Relaxed structures from a DFT study of atomic H adsorbed on Mo(110) precovered with 7.1 CO per nm²

They can include metastable forms and reference structures, such as a clean host or a free molecule. Learned potentials proposed many of the starting structures, and made any amorphous part.

A slab (C8HMo64O8), relaxed in rev-vdW-DF2 with the first 32 atoms held:
81
Lattice="10.9074 0 0 -3.6358 10.2836 0 0 0 22.5" pbc="T T F"
Mo 0 0 6
Mo 2.727 0 6
Mo 5.454 0 6
Mo 8.181 0 6
Mo -0.909 2.571 6
Mo 1.818 2.571 6
Mo 4.545 2.571 6
Mo 7.272 2.571 6
Mo -1.818 5.142 6
Mo 0.909 5.142 6
Mo 3.636 5.142 6
Mo 6.363 5.142 6
Mo -2.727 7.713 6
Mo 0 7.713 6
Mo 2.727 7.713 6
Mo 5.454 7.713 6
Mo 0.909 1.285 8.226
Mo 3.636 1.285 8.226
Mo 6.363 1.285 8.226
Mo 9.089 1.285 8.226
Mo 0 3.856 8.226
Mo 2.727 3.856 8.226
Mo 5.454 3.856 8.226
Mo 8.181 3.856 8.226
Mo -0.909 6.427 8.226
Mo 1.818 6.427 8.226
Mo 4.545 6.427 8.226
Mo 7.272 6.427 8.226
Mo -1.818 8.998 8.226
Mo 0.909 8.998 8.226
Mo 3.636 8.998 8.226
Mo 6.363 8.998 8.226
Mo 2.725 0.028 10.426
Mo 7.264 2.568 10.403
Mo -1.789 5.148 10.449
Mo 3.61 5.125 10.449
Mo 5.468 7.733 10.432
Mo 8.162 7.682 10.436
Mo 8.174 0.016 10.475
Mo 1.822 2.576 10.471
Mo 4.563 2.573 10.466
Mo 10.001 2.556 10.488
Mo 0.903 5.135 10.47
Mo 6.346 5.135 10.5
Mo -0.007 7.717 10.516
Mo 2.77 7.73 10.47
Mo -3.624 10.261 10.48
Mo 1.79 10.271 10.453
Mo 3.63 1.288 12.632
Mo 9.059 1.264 12.616
Mo 2.758 3.829 12.613
Mo 5.484 3.821 12.627
Mo 8.178 3.864 12.632
Mo -0.93 6.424 12.623
Mo 7.305 6.422 12.62
Mo 0.893 8.997 12.612
Mo 3.598 8.981 12.623
Mo 6.328 8.977 12.617
Mo 0.871 1.27 12.71
Mo 6.358 1.29 12.656
Mo 0.013 3.849 12.685
Mo 1.75 6.39 12.761
Mo 4.562 6.401 12.78
Mo -1.809 8.986 12.8
H 2.148 8.071 13.735
C 4.06 5.071 14.232
C 0.789 5.369 14.181
C -2.437 7.691 14.244
C 5.144 7.727 14.196
C -0.966 10.21 14.163
C -0.109 1.633 14.448
C 6.954 0.801 14.539
C 8.03 3.965 14.666
O 3.227 0.557 15.036
O 0.265 4.668 15.023
O 3.842 4.477 15.242
O 5.429 8.332 15.188
O 8.23 7.192 15.299
O -0.548 1.724 15.527
O 7.218 0.575 15.647
O 7.949 3.995 15.816

A slab (C8HMo64O8), relaxed in rev-vdW-DF2 with the first 32 atoms held:
81
Lattice="10.9074 0 0 -3.6358 10.2836 0 0 0 22.5" pbc="T T F"
Mo 0 0 6
Mo 2.727 0 6
Mo 5.454 0 6
Mo 8.181 0 6
Mo -0.909 2.571 6
Mo 1.818 2.571 6
Mo 4.545 2.571 6
Mo 7.272 2.571 6
Mo -1.818 5.142 6
Mo 0.909 5.142 6
Mo 3.636 5.142 6
Mo 6.363 5.142 6
Mo -2.727 7.713 6
Mo 0 7.713 6
Mo 2.727 7.713 6
Mo 5.454 7.713 6
Mo 0.909 1.285 8.226
Mo 3.636 1.285 8.226
Mo 6.363 1.285 8.226
Mo 9.089 1.285 8.226
Mo 0 3.856 8.226
Mo 2.727 3.856 8.226
Mo 5.454 3.856 8.226
Mo 8.181 3.856 8.226
Mo -0.909 6.427 8.226
Mo 1.818 6.427 8.226
Mo 4.545 6.427 8.226
Mo 7.272 6.427 8.226
Mo -1.818 8.998 8.226
Mo 0.909 8.998 8.226
Mo 3.636 8.998 8.226
Mo 6.363 8.998 8.226
Mo 2.726 0.026 10.426
Mo 7.262 2.57 10.404
Mo 3.61 5.123 10.444
Mo -1.8 5.153 10.443
Mo 5.465 7.733 10.431
Mo 8.163 7.682 10.44
Mo 8.176 0.02 10.478
Mo -0.902 2.561 10.492
Mo 1.831 2.567 10.465
Mo 4.563 2.574 10.468
Mo 0.902 5.133 10.469
Mo 6.343 5.137 10.503
Mo -0.01 7.717 10.516
Mo 2.769 7.73 10.471
Mo -3.623 10.261 10.479
Mo 1.789 10.273 10.453
Mo 3.632 1.283 12.634
Mo 9.064 1.273 12.62
Mo 2.747 3.832 12.618
Mo 5.482 3.825 12.627
Mo 0.008 3.856 12.643
Mo 8.184 3.877 12.637
Mo -0.921 6.413 12.641
Mo 7.301 6.424 12.622
Mo 0.891 8.995 12.614
Mo 3.595 8.984 12.62
Mo 6.326 8.98 12.617
Mo 0.878 1.274 12.708
Mo 6.362 1.298 12.661
Mo 1.758 6.4 12.746
Mo 4.558 6.4 12.786
Mo -1.807 8.986 12.8
H 2.143 8.071 13.742
C 4.007 5.074 14.217
C 5.148 7.726 14.196
C -0.968 10.212 14.161
C 0.76 5.464 14.251
C -2.444 7.697 14.25
C -0.066 1.758 14.435
C 7.03 0.829 14.524
C 8.11 4.02 14.67
O 3.234 0.567 15.025
O 3.754 4.447 15.203
O 5.436 8.341 15.181
O 0.407 5.054 15.311
O 8.222 7.223 15.314
O -0.474 1.919 15.518
O 7.322 0.62 15.629
O 8.065 4.072 15.822

A slab (C8HMo64O8), relaxed in rev-vdW-DF2 with the first 32 atoms held:
81
Lattice="10.9074 0 0 -3.6358 10.2836 0 0 0 22.5" pbc="T T F"
Mo 0 0 6
Mo 2.727 0 6
Mo 5.454 0 6
Mo 8.181 0 6
Mo -0.909 2.571 6
Mo 1.818 2.571 6
Mo 4.545 2.571 6
Mo 7.272 2.571 6
Mo -1.818 5.142 6
Mo 0.909 5.142 6
Mo 3.636 5.142 6
Mo 6.363 5.142 6
Mo -2.727 7.713 6
Mo 0 7.713 6
Mo 2.727 7.713 6
Mo 5.454 7.713 6
Mo 0.909 1.285 8.226
Mo 3.636 1.285 8.226
Mo 6.363 1.285 8.226
Mo 9.089 1.285 8.226
Mo 0 3.856 8.226
Mo 2.727 3.856 8.226
Mo 5.454 3.856 8.226
Mo 8.181 3.856 8.226
Mo -0.909 6.427 8.226
Mo 1.818 6.427 8.226
Mo 4.545 6.427 8.226
Mo 7.272 6.427 8.226
Mo -1.818 8.998 8.226
Mo 0.909 8.998 8.226
Mo 3.636 8.998 8.226
Mo 6.363 8.998 8.226
Mo 2.721 0.029 10.424
Mo 0.922 5.14 10.449
Mo 3.639 5.113 10.429
Mo 5.465 7.74 10.437
Mo 8.169 7.684 10.433
Mo 8.168 0.013 10.469
Mo -0.891 2.535 10.462
Mo 1.815 2.57 10.456
Mo 4.55 2.573 10.454
Mo 7.256 2.603 10.461
Mo -1.796 5.128 10.474
Mo 6.345 5.166 10.482
Mo -0.02 7.723 10.503
Mo 2.746 7.702 10.501
Mo -3.616 10.259 10.48
Mo 1.803 10.275 10.463
Mo 3.639 1.284 12.618
Mo 9.065 1.257 12.599
Mo 2.738 3.858 12.619
Mo 8.203 3.875 12.604
Mo -0.875 6.425 12.63
Mo 1.827 6.437 12.615
Mo 7.315 6.437 12.61
Mo 0.891 8.999 12.613
Mo 6.326 8.981 12.611
Mo 0.869 1.273 12.715
Mo 6.364 1.297 12.688
Mo 0.008 3.854 12.684
Mo 5.499 3.868 12.72
Mo 3.613 8.988 12.653
Mo 4.559 6.418 12.806
Mo -1.803 8.995 12.797
H 2.132 8.08 13.738
C 3.709 5.193 14.168
C -0.997 10.244 14.165
C -2.436 7.723 14.252
C 5.224 7.682 14.251
C 7.184 0.561 14.392
C -0.798 4.604 14.388
C -0.079 1.705 14.46
C 6.45 3.454 14.466
O 3.166 0.599 15.048
O 3.16 4.567 15.047
O 8.185 7.231 15.294
O 5.526 8.192 15.281
O 7.494 0.302 15.491
O -1.102 4.861 15.489
O -0.482 1.774 15.554
O 6.858 3.388 15.559

A slab (C8HMo64O8), relaxed in rev-vdW-DF2 with the first 32 atoms held:
81
Lattice="10.9074 0 0 -3.6358 10.2836 0 0 0 22.5" pbc="T T F"
Mo 0 0 6
Mo 2.727 0 6
Mo 5.454 0 6
Mo 8.181 0 6
Mo -0.909 2.571 6
Mo 1.818 2.571 6
Mo 4.545 2.571 6
Mo 7.272 2.571 6
Mo -1.818 5.142 6
Mo 0.909 5.142 6
Mo 3.636 5.142 6
Mo 6.363 5.142 6
Mo -2.727 7.713 6
Mo 0 7.713 6
Mo 2.727 7.713 6
Mo 5.454 7.713 6
Mo 0.909 1.285 8.226
Mo 3.636 1.285 8.226
Mo 6.363 1.285 8.226
Mo 9.089 1.285 8.226
Mo 0 3.856 8.226
Mo 2.727 3.856 8.226
Mo 5.454 3.856 8.226
Mo 8.181 3.856 8.226
Mo -0.909 6.427 8.226
Mo 1.818 6.427 8.226
Mo 4.545 6.427 8.226
Mo 7.272 6.427 8.226
Mo -1.818 8.998 8.226
Mo 0.909 8.998 8.226
Mo 3.636 8.998 8.226
Mo 6.363 8.998 8.226
Mo 2.721 0.029 10.425
Mo 0.921 5.14 10.448
Mo 3.639 5.112 10.43
Mo 5.465 7.74 10.436
Mo 8.169 7.684 10.433
Mo 8.167 0.012 10.469
Mo -0.891 2.534 10.461
Mo 1.816 2.57 10.457
Mo 4.551 2.573 10.454
Mo 7.257 2.603 10.46
Mo -1.796 5.127 10.474
Mo 6.345 5.165 10.482
Mo -0.02 7.723 10.504
Mo 2.745 7.702 10.501
Mo -3.616 10.258 10.48
Mo 1.803 10.274 10.463
Mo 3.637 1.284 12.619
Mo 9.064 1.257 12.6
Mo 2.739 3.859 12.616
Mo 8.203 3.873 12.604
Mo -0.875 6.424 12.63
Mo 1.827 6.437 12.616
Mo 7.316 6.437 12.609
Mo 0.89 8.997 12.614
Mo 6.325 8.981 12.611
Mo 0.868 1.273 12.716
Mo 6.362 1.296 12.688
Mo 0.01 3.854 12.684
Mo 5.499 3.868 12.72
Mo 3.612 8.987 12.653
Mo 4.56 6.418 12.805
Mo -1.803 8.995 12.799
H 2.127 8.076 13.74
C 3.716 5.196 14.176
C -2.435 7.716 14.248
C -1 10.244 14.168
C 5.221 7.682 14.251
C 7.14 0.547 14.404
C -0.768 4.609 14.398
C -0.094 1.69 14.457
C 6.462 3.457 14.461
O 3.16 0.598 15.053
O 3.184 4.59 15.076
O 8.181 7.216 15.286
O 5.526 8.197 15.278
O 7.433 0.276 15.504
O -0.509 1.753 15.547
O -1.061 4.874 15.5
O 6.88 3.395 15.551

A slab (C8HMo64O8), relaxed in rev-vdW-DF2 with the first 32 atoms held:
81
Lattice="10.9074 0 0 -3.6358 10.2836 0 0 0 22.5" pbc="T T F"
Mo 0 0 6
Mo 2.727 0 6
Mo 5.454 0 6
Mo 8.181 0 6
Mo -0.909 2.571 6
Mo 1.818 2.571 6
Mo 4.545 2.571 6
Mo 7.272 2.571 6
Mo -1.818 5.142 6
Mo 0.909 5.142 6
Mo 3.636 5.142 6
Mo 6.363 5.142 6
Mo -2.727 7.713 6
Mo 0 7.713 6
Mo 2.727 7.713 6
Mo 5.454 7.713 6
Mo 0.909 1.285 8.226
Mo 3.636 1.285 8.226
Mo 6.363 1.285 8.226
Mo 9.089 1.285 8.226
Mo 0 3.856 8.226
Mo 2.727 3.856 8.226
Mo 5.454 3.856 8.226
Mo 8.181 3.856 8.226
Mo -0.909 6.427 8.226
Mo 1.818 6.427 8.226
Mo 4.545 6.427 8.226
Mo 7.272 6.427 8.226
Mo -1.818 8.998 8.226
Mo 0.909 8.998 8.226
Mo 3.636 8.998 8.226
Mo 6.363 8.998 8.226
Mo 2.729 0.028 10.424
Mo 9.993 2.538 10.43
Mo 3.633 5.106 10.446
Mo 0.921 5.161 10.426
Mo 5.466 7.74 10.439
Mo 8.172 7.684 10.435
Mo 8.167 0.005 10.472
Mo 1.798 2.573 10.5
Mo 4.549 2.566 10.455
Mo 7.263 2.599 10.46
Mo -1.792 5.126 10.487
Mo 6.348 5.157 10.48
Mo -0.019 7.73 10.5
Mo 2.746 7.712 10.499
Mo -3.614 10.273 10.5
Mo 1.803 10.273 10.466
Mo 0.902 1.276 12.634
Mo 3.637 1.279 12.626
Mo 9.082 1.28 12.603
Mo 2.759 3.861 12.616
Mo 8.186 3.885 12.608
Mo -0.904 6.422 12.632
Mo 1.806 6.42 12.632
Mo 7.307 6.425 12.616
Mo 0.89 9 12.617
Mo 6.324 8.99 12.614
Mo 6.349 1.282 12.696
Mo 5.492 3.853 12.712
Mo 3.612 8.977 12.65
Mo 0.001 3.848 12.76
Mo 4.569 6.414 12.785
Mo -1.81 8.997 12.796
H 2.137 8.082 13.728
C 2.506 0.024 14.178
C -0.617 2.542 14.199
C -2.36 7.648 14.222
C 5.223 7.672 14.245
C 0.51 5.158 14.258
C 3.902 5.163 14.259
C 6.509 3.407 14.422
C 6.955 0.477 14.456
O 2.916 0.689 15.096
O 9.983 1.998 15.217
O 8.3 7.074 15.238
O 3.566 4.691 15.298
O 0.688 5.608 15.341
O 5.544 8.176 15.274
O 6.948 3.364 15.507
O 7.178 0.154 15.554
